Relaxed structures from a DFT study of MoOCl4 adsorbed on Si0.5Ge0.5(100)-(2×1), with one H on each dimer atom

They can include metastable forms and reference structures, such as a clean host or a free molecule. Learned potentials proposed many of the starting structures, and made any amorphous part.

A slab (Cl4Ge28H24MoOSi28), relaxed in r2SCAN+rVV10 with the first 32 atoms held:
86
Lattice="11.0667 0 0 0 11.0667 0 0 0 32" pbc="T T F"
H 3.598 0.842 5.015
H 9.121 0.841 5.006
H 4.704 1.916 5.021
H 10.257 1.954 5.036
H 0.807 3.582 5.037
H 6.372 3.599 5.017
H 1.93 4.685 5.029
H 7.483 4.721 5.046
H 9.133 6.326 5.044
H 3.584 6.371 5
H 4.724 7.489 5.036
H 10.237 7.505 5.044
H 0.831 9.102 5.049
H 6.342 9.119 5.042
H 1.928 10.234 5.017
H 7.467 10.225 5.018
Ge 2.767 0 5.959
Ge 8.3 0 5.959
Si 0 2.767 5.959
Ge 5.533 2.767 5.959
Ge 2.767 5.533 5.959
Si 8.3 5.533 5.959
Si 0 8.3 5.959
Si 5.533 8.3 5.959
Si 1.383 1.383 7.343
Ge 6.917 1.383 7.343
Si 4.15 4.15 7.343
Ge 9.683 4.15 7.343
Si 1.383 6.917 7.343
Si 6.917 6.917 7.343
Ge 4.15 9.683 7.343
Ge 9.683 9.683 7.343
Si 2.724 2.807 8.677
Si 0.049 5.515 8.705
Ge 5.534 5.533 8.726
Ge 2.751 8.278 8.748
Si 8.259 8.303 8.692
Si 5.554 11.045 8.715
Ge 11.063 0.046 8.766
Ge 8.331 2.74 8.793
Ge 4.127 1.386 9.978
Ge 9.664 6.898 9.989
Si 1.364 4.13 10.132
Si 6.932 4.161 10.066
Si 1.392 9.7 10.063
Si 9.711 1.397 10.236
Ge 4.16 6.919 10.225
Ge 6.911 9.671 10.171
Si 2.783 11.057 11.346
Ge 5.537 2.771 11.375
Si 8.285 5.538 11.365
Ge 11.043 8.324 11.376
Si 0.03 2.773 11.587
Ge 2.721 5.49 11.624
Si 5.543 8.309 11.643
Ge 8.334 11.065 11.661
Si 1.475 1.302 12.794
Si 6.99 6.838 12.837
Si 4.091 9.779 12.835
Ge 4.215 4.069 12.95
Ge 9.629 4.238 12.875
Ge 1.276 6.98 12.936
Si 9.758 9.598 12.934
Ge 6.823 1.445 12.96
Si 0.547 10.571 13.987
Si 4.984 0.458 14.136
Si 6.047 5.089 14.109
Ge 2.285 8.864 14.123
Ge 3.247 2.175 14.165
Ge 7.761 3.343 14.186
Si 10.519 6.05 14.169
Ge 8.783 7.771 14.155
H 0.289 11.065 15.365
H 5.326 0.032 15.521
H 5.697 5.512 15.495
H 2.796 2.521 15.588
H 8.153 3.047 15.635
H 10.872 5.649 15.559
H 8.299 8.123 15.563
H 2.656 8.559 15.578
Cl 8.536 0.114 16.09
Cl 10.716 2.398 16.657
Cl 10.592 8.98 17.207
Mo 10.454 0.219 17.413
Cl 1.664 0.207 17.801
O 9.82 0.421 18.924

A slab (Cl4Ge28H24MoOSi28), relaxed in r2SCAN+rVV10 with the first 32 atoms held:
86
Lattice="11.0667 0 0 0 11.0667 0 0 0 32" pbc="T T F"
H 3.598 0.842 5.015
H 9.121 0.841 5.006
H 4.704 1.916 5.021
H 10.257 1.954 5.036
H 0.807 3.582 5.037
H 6.372 3.599 5.017
H 1.93 4.685 5.029
H 7.483 4.721 5.046
H 9.133 6.326 5.044
H 3.584 6.371 5
H 4.724 7.489 5.036
H 10.237 7.505 5.044
H 0.831 9.102 5.049
H 6.342 9.119 5.042
H 1.928 10.234 5.017
H 7.467 10.225 5.018
Ge 2.767 0 5.959
Ge 8.3 0 5.959
Si 0 2.767 5.959
Ge 5.533 2.767 5.959
Ge 2.767 5.533 5.959
Si 8.3 5.533 5.959
Si 0 8.3 5.959
Si 5.533 8.3 5.959
Si 1.383 1.383 7.343
Ge 6.917 1.383 7.343
Si 4.15 4.15 7.343
Ge 9.683 4.15 7.343
Si 1.383 6.917 7.343
Si 6.917 6.917 7.343
Ge 4.15 9.683 7.343
Ge 9.683 9.683 7.343
Si 2.725 2.807 8.677
Si 0.049 5.515 8.705
Ge 5.534 5.533 8.726
Ge 2.751 8.278 8.748
Si 8.259 8.303 8.692
Si 5.554 11.045 8.715
Ge 11.063 0.046 8.766
Ge 8.331 2.74 8.793
Ge 4.128 1.386 9.978
Ge 9.665 6.898 9.989
Si 1.364 4.13 10.132
Si 6.932 4.16 10.066
Si 1.392 9.7 10.063
Si 9.711 1.397 10.236
Ge 4.16 6.919 10.225
Ge 6.911 9.671 10.171
Si 2.783 11.057 11.345
Ge 5.537 2.77 11.375
Si 8.286 5.537 11.364
Ge 11.043 8.324 11.377
Si 0.03 2.773 11.586
Ge 2.721 5.49 11.624
Si 5.543 8.308 11.644
Ge 8.334 11.065 11.66
Si 1.475 1.301 12.793
Si 6.99 6.837 12.837
Si 4.09 9.779 12.835
Ge 9.629 4.237 12.874
Ge 1.276 6.98 12.937
Si 9.758 9.597 12.934
Ge 6.823 1.444 12.96
Ge 4.215 4.069 12.95
Si 0.547 10.572 13.987
Si 4.984 0.457 14.135
Si 6.049 5.087 14.11
Ge 2.284 8.865 14.124
Ge 3.247 2.175 14.165
Ge 7.762 3.341 14.186
Si 10.519 6.05 14.169
Ge 8.782 7.77 14.155
H 0.287 0.007 15.363
H 5.326 0.031 15.521
H 5.698 5.511 15.496
H 2.795 2.52 15.588
H 8.157 3.042 15.634
H 10.871 5.647 15.559
H 8.295 8.12 15.562
H 2.657 8.56 15.579
Cl 8.537 0.096 16.101
Cl 10.71 2.38 16.696
Cl 10.606 8.953 17.179
Mo 10.46 0.188 17.419
Cl 1.671 0.181 17.798
O 9.831 0.365 18.935

A slab (Cl4Ge28H24MoOSi28), relaxed in r2SCAN+rVV10 with the first 32 atoms held:
86
Lattice="11.0667 0 0 0 11.0667 0 0 0 32" pbc="T T F"
H 3.598 0.842 5.015
H 9.121 0.841 5.006
H 4.704 1.916 5.021
H 10.257 1.954 5.036
H 0.807 3.582 5.037
H 6.372 3.599 5.017
H 1.93 4.685 5.029
H 7.483 4.721 5.046
H 9.133 6.326 5.044
H 3.584 6.371 5
H 4.724 7.489 5.036
H 10.237 7.505 5.044
H 0.831 9.102 5.049
H 6.342 9.119 5.042
H 1.928 10.234 5.017
H 7.467 10.225 5.018
Ge 2.767 0 5.959
Ge 8.3 0 5.959
Si 0 2.767 5.959
Ge 5.533 2.767 5.959
Ge 2.767 5.533 5.959
Si 8.3 5.533 5.959
Si 0 8.3 5.959
Si 5.533 8.3 5.959
Si 1.383 1.383 7.343
Ge 6.917 1.383 7.343
Si 4.15 4.15 7.343
Ge 9.683 4.15 7.343
Si 1.383 6.917 7.343
Si 6.917 6.917 7.343
Ge 4.15 9.683 7.343
Ge 9.683 9.683 7.343
Si 2.726 2.806 8.678
Si 0.055 5.512 8.703
Ge 5.532 5.534 8.726
Ge 2.752 8.277 8.748
Si 8.258 8.303 8.691
Si 5.548 11.049 8.717
Ge 11.065 0.045 8.766
Ge 8.331 2.741 8.792
Ge 4.118 1.382 9.988
Ge 9.675 6.903 9.979
Si 1.371 4.132 10.136
Si 6.93 4.161 10.065
Si 1.394 9.699 10.062
Si 9.711 1.397 10.233
Ge 4.16 6.919 10.227
Ge 6.903 9.67 10.168
Si 8.295 5.543 11.345
Ge 5.528 2.773 11.378
Ge 11.053 8.32 11.373
Si 2.773 11.051 11.364
Si 0.04 2.767 11.583
Ge 2.722 5.497 11.637
Si 5.531 8.315 11.647
Ge 8.334 11.059 11.649
Si 1.457 1.286 12.814
Ge 9.639 4.242 12.85
Si 7.007 6.853 12.812
Ge 6.819 1.433 12.947
Si 9.772 9.602 12.917
Si 4.079 9.777 12.86
Ge 4.204 4.065 12.966
Ge 1.282 6.992 12.951
Si 6.097 5.062 14.028
Si 4.987 0.458 14.148
Ge 8.789 7.78 14.139
Si 0.497 10.601 14.071
Ge 3.239 2.168 14.18
Ge 7.793 3.317 14.165
Si 10.515 6.052 14.157
Ge 2.253 8.89 14.15
H 5.825 5.58 15.395
H 5.348 0.039 15.532
H 0.147 11.024 15.458
H 2.746 2.492 15.591
H 8.181 3.01 15.616
H 10.845 5.643 15.551
H 8.336 8.148 15.556
H 2.642 8.584 15.599
Cl 2.99 5.605 16.107
Cl 5.127 7.894 16.791
Cl 5.077 3.388 17.138
Mo 4.897 5.681 17.448
Cl 7.17 5.689 17.855
O 4.248 5.803 18.961

A slab (Cl4Ge28H24MoOSi28), relaxed in r2SCAN+rVV10 with the first 32 atoms held:
86
Lattice="11.0667 0 0 0 11.0667 0 0 0 32" pbc="T T F"
H 3.598 0.842 5.015
H 9.121 0.841 5.006
H 4.704 1.916 5.021
H 10.257 1.954 5.036
H 0.807 3.582 5.037
H 6.372 3.599 5.017
H 1.93 4.685 5.029
H 7.483 4.721 5.046
H 9.133 6.326 5.044
H 3.584 6.371 5
H 4.724 7.489 5.036
H 10.237 7.505 5.044
H 0.831 9.102 5.049
H 6.342 9.119 5.042
H 1.928 10.234 5.017
H 7.467 10.225 5.018
Ge 2.767 0 5.959
Ge 8.3 0 5.959
Si 0 2.767 5.959
Ge 5.533 2.767 5.959
Ge 2.767 5.533 5.959
Si 8.3 5.533 5.959
Si 0 8.3 5.959
Si 5.533 8.3 5.959
Si 1.383 1.383 7.343
Ge 6.917 1.383 7.343
Si 4.15 4.15 7.343
Ge 9.683 4.15 7.343
Si 1.383 6.917 7.343
Si 6.917 6.917 7.343
Ge 4.15 9.683 7.343
Ge 9.683 9.683 7.343
Si 2.728 2.806 8.678
Si 0.05 5.513 8.711
Ge 5.534 5.531 8.72
Ge 2.753 8.277 8.747
Si 8.259 8.304 8.692
Si 5.551 11.047 8.723
Ge 11.059 0.047 8.757
Ge 8.331 2.741 8.793
Ge 4.122 1.388 9.992
Ge 9.666 6.904 9.992
Si 1.385 9.7 10.048
Si 1.373 4.128 10.138
Si 6.932 4.165 10.062
Si 9.712 1.394 10.231
Ge 4.167 6.915 10.22
Ge 6.911 9.667 10.176
Si 2.753 11.058 11.344
Ge 5.544 2.777 11.381
Si 8.274 5.55 11.362
Ge 11.05 8.33 11.374
Si 0.035 2.761 11.582
Ge 2.736 5.49 11.629
Si 5.545 8.295 11.645
Ge 8.348 11.055 11.659
Si 1.452 1.284 12.823
Ge 9.634 4.24 12.836
Si 4.065 9.761 12.8
Si 6.993 6.837 12.867
Ge 1.294 6.992 12.928
Si 9.784 9.603 12.941
Ge 6.852 1.449 12.955
Ge 4.235 4.078 12.966
Si 4.961 0.469 14.032
Si 6.07 5.08 14.15
Si 10.532 6.043 14.133
Ge 8.807 7.772 14.148
Ge 2.275 8.881 14.14
Si 0.517 10.592 14.095
Ge 3.24 2.183 14.153
Ge 7.796 3.341 14.197
H 5.244 11 15.392
H 5.718 5.499 15.536
H 10.882 5.629 15.522
H 0.187 11.012 15.485
H 2.835 2.49 15.598
H 8.3 3.036 15.609
H 8.39 8.111 15.581
H 2.705 8.539 15.572
Cl 8.068 0.025 16.145
Cl 5.981 8.787 16.93
Cl 5.916 2.239 17.056
Mo 6.153 11.033 17.474
Cl 3.876 10.989 17.86
O 6.791 11.006 18.996

A slab (Cl4Ge28H24MoOSi28), relaxed in r2SCAN+rVV10 with the first 32 atoms held:
86
Lattice="11.0667 0 0 0 11.0667 0 0 0 32" pbc="T T F"
H 3.598 0.842 5.015
H 9.121 0.841 5.006
H 4.704 1.916 5.021
H 10.257 1.954 5.036
H 0.807 3.582 5.037
H 6.372 3.599 5.017
H 1.93 4.685 5.029
H 7.483 4.721 5.046
H 9.133 6.326 5.044
H 3.584 6.371 5
H 4.724 7.489 5.036
H 10.237 7.505 5.044
H 0.831 9.102 5.049
H 6.342 9.119 5.042
H 1.928 10.234 5.017
H 7.467 10.225 5.018
Ge 2.767 0 5.959
Ge 8.3 0 5.959
Si 0 2.767 5.959
Ge 5.533 2.767 5.959
Ge 2.767 5.533 5.959
Si 8.3 5.533 5.959
Si 0 8.3 5.959
Si 5.533 8.3 5.959
Si 1.383 1.383 7.343
Ge 6.917 1.383 7.343
Si 4.15 4.15 7.343
Ge 9.683 4.15 7.343
Si 1.383 6.917 7.343
Si 6.917 6.917 7.343
Ge 4.15 9.683 7.343
Ge 9.683 9.683 7.343
Si 5.534 0.015 8.727
Si 2.74 2.806 8.687
Si 0.072 5.504 8.694
Ge 5.524 5.529 8.726
Ge 2.759 8.258 8.738
Si 8.261 8.295 8.675
Ge 11.063 0.047 8.754
Ge 8.313 2.747 8.79
Ge 9.701 6.905 9.954
Si 1.409 9.698 10.027
Ge 4.145 1.446 10.061
Si 1.395 4.135 10.144
Si 6.912 4.165 10.083
Ge 6.882 9.652 10.123
Si 9.707 1.41 10.21
Ge 4.133 6.874 10.242
Si 8.311 5.546 11.3
Ge 0.012 8.32 11.341
Si 2.771 11.046 11.332
Ge 5.533 2.878 11.534
Si 0.051 2.771 11.55
Si 5.497 8.309 11.594
Ge 8.328 11.029 11.558
Ge 2.722 5.466 11.718
Si 7.069 6.934 12.7
Si 1.423 1.246 12.767
Ge 9.67 4.274 12.812
Si 9.774 9.62 12.833
Si 4.041 9.735 12.822
Ge 6.816 1.327 12.905
Ge 1.248 6.994 12.973
Ge 4.118 4.053 13.259
H 6.408 5.849 13.521
Si 0.451 10.603 14.029
Si 4.979 0.364 14.112
Ge 8.116 2.957 14.142
Ge 8.77 7.864 14.066
Ge 2.207 8.905 14.141
Ge 3.177 2.003 14.183
Si 10.441 6.108 14.155
O 4.559 7.015 14.728
Si 6.342 4.325 14.971
H 8.302 8.321 15.447
H 0.074 11.053 15.401
H 8.713 2.494 15.482
H 5.356 10.986 15.483
H 2.675 2.142 15.619
Cl 2.201 5.045 15.6
H 10.632 5.716 15.574
H 2.569 8.635 15.605
Mo 4.436 5.664 15.689
Cl 7.018 5.842 16.37
Cl 5.409 3.122 16.517
Cl 4.063 6.253 17.887

A slab (Cl4Ge28H24MoOSi28), relaxed in r2SCAN+rVV10 with the first 32 atoms held:
86
Lattice="11.0667 0 0 0 11.0667 0 0 0 32" pbc="T T F"
H 3.598 0.842 5.015
H 9.121 0.841 5.006
H 4.704 1.916 5.021
H 10.257 1.954 5.036
H 0.807 3.582 5.037
H 6.372 3.599 5.017
H 1.93 4.685 5.029
H 7.483 4.721 5.046
H 9.133 6.326 5.044
H 3.584 6.371 5
H 4.724 7.489 5.036
H 10.237 7.505 5.044
H 0.831 9.102 5.049
H 6.342 9.119 5.042
H 1.928 10.234 5.017
H 7.467 10.225 5.018
Ge 2.767 0 5.959
Ge 8.3 0 5.959
Si 0 2.767 5.959
Ge 5.533 2.767 5.959
Ge 2.767 5.533 5.959
Si 8.3 5.533 5.959
Si 0 8.3 5.959
Si 5.533 8.3 5.959
Si 1.383 1.383 7.343
Ge 6.917 1.383 7.343
Si 4.15 4.15 7.343
Ge 9.683 4.15 7.343
Si 1.383 6.917 7.343
Si 6.917 6.917 7.343
Ge 4.15 9.683 7.343
Ge 9.683 9.683 7.343
Si 2.724 2.806 8.678
Si 0.049 5.515 8.708
Ge 5.534 5.533 8.727
Si 8.26 8.303 8.693
Si 5.554 11.046 8.718
Ge 11.063 0.046 8.768
Ge 8.331 2.74 8.797
Ge 2.75 8.278 8.752
Ge 4.128 1.387 9.978
Ge 9.664 6.898 9.991
Si 1.362 4.128 10.132
Si 6.933 4.162 10.068
Si 1.391 9.7 10.065
Si 9.711 1.397 10.238
Ge 4.161 6.92 10.225
Ge 6.913 9.672 10.171
Si 2.783 11.059 11.348
Ge 5.537 2.77 11.378
Si 8.286 5.538 11.369
Ge 11.04 8.327 11.38
Si 0.029 2.772 11.597
Ge 2.72 5.487 11.629
Si 5.546 8.31 11.648
Ge 8.336 11.065 11.672
Si 1.476 1.3 12.8
Si 6.994 6.841 12.841
Si 4.093 9.78 12.834
Ge 9.626 4.237 12.881
Ge 1.274 6.978 12.933
Si 9.76 9.598 12.945
Ge 6.823 1.446 12.964
Ge 4.214 4.067 12.951
Si 0.553 10.568 13.997
Si 4.983 0.458 14.146
Si 6.044 5.095 14.111
Ge 2.286 8.861 14.125
Ge 3.246 2.175 14.176
Ge 7.752 3.348 14.198
Si 10.517 6.052 14.179
Ge 8.783 7.773 14.167
H 0.323 11.053 15.375
H 5.328 0.028 15.528
H 5.688 5.522 15.494
H 2.798 2.529 15.596
H 8.13 3.046 15.646
H 10.878 5.65 15.565
H 8.303 8.128 15.573
H 2.661 8.551 15.578
Cl 8.537 0.133 16.03
Cl 10.729 2.437 16.531
Cl 10.577 9.033 17.248
Mo 10.444 0.286 17.4
Cl 1.657 0.28 17.801
O 9.789 0.549 18.891

A slab (Cl4Ge28H24MoOSi28), relaxed in r2SCAN+rVV10 with the first 32 atoms held:
86
Lattice="11.0667 0 0 0 11.0667 0 0 0 32" pbc="T T F"
H 3.598 0.842 5.015
H 9.121 0.841 5.006
H 4.704 1.916 5.021
H 10.257 1.954 5.036
H 0.807 3.582 5.037
H 6.372 3.599 5.017
H 1.93 4.685 5.029
H 7.483 4.721 5.046
H 9.133 6.326 5.044
H 3.584 6.371 5
H 4.724 7.489 5.036
H 10.237 7.505 5.044
H 0.831 9.102 5.049
H 6.342 9.119 5.042
H 1.928 10.234 5.017
H 7.467 10.225 5.018
Ge 2.767 0 5.959
Ge 8.3 0 5.959
Si 0 2.767 5.959
Ge 5.533 2.767 5.959
Ge 2.767 5.533 5.959
Si 8.3 5.533 5.959
Si 0 8.3 5.959
Si 5.533 8.3 5.959
Si 1.383 1.383 7.343
Ge 6.917 1.383 7.343
Si 4.15 4.15 7.343
Ge 9.683 4.15 7.343
Si 1.383 6.917 7.343
Si 6.917 6.917 7.343
Ge 4.15 9.683 7.343
Ge 9.683 9.683 7.343
Si 2.727 2.806 8.68
Si 0.055 5.512 8.705
Ge 5.532 5.534 8.728
Si 8.258 8.303 8.692
Si 5.548 11.049 8.72
Ge 11.065 0.045 8.768
Ge 8.33 2.741 8.795
Ge 2.751 8.277 8.751
Ge 4.118 1.382 9.991
Ge 9.675 6.903 9.979
Si 1.373 4.132 10.136
Si 6.929 4.161 10.068
Si 1.394 9.7 10.064
Si 9.711 1.397 10.234
Ge 4.16 6.919 10.229
Ge 6.902 9.668 10.168
Si 8.296 5.544 11.347
Ge 5.525 2.777 11.383
Ge 11.053 8.319 11.377
Si 2.773 11.051 11.367
Si 0.041 2.768 11.588
Ge 2.723 5.495 11.647
Si 5.531 8.314 11.655
Ge 8.332 11.057 11.655
Si 1.46 1.289 12.817
Si 7.008 6.85 12.815
Ge 6.817 1.435 12.947
Ge 9.639 4.242 12.851
Si 9.771 9.6 12.92
Si 4.076 9.777 12.865
Ge 4.204 4.066 12.977
Ge 1.281 6.992 12.955
Si 6.098 5.063 14.039
Ge 8.786 7.78 14.148
Si 0.495 10.605 14.074
Si 4.983 0.46 14.157
Ge 3.237 2.17 14.189
Ge 7.791 3.319 14.172
Si 10.513 6.052 14.168
Ge 2.247 8.893 14.161
H 5.848 5.587 15.402
H 5.351 0.04 15.537
H 0.141 11.032 15.458
H 2.748 2.499 15.598
H 8.184 3.008 15.619
H 10.845 5.639 15.558
H 8.331 8.152 15.562
H 2.626 8.578 15.608
Cl 2.986 5.608 16.081
Cl 5.126 7.916 16.734
Cl 5.079 3.406 17.148
Mo 4.892 5.711 17.454
Cl 7.172 5.724 17.852
O 4.236 5.854 18.961
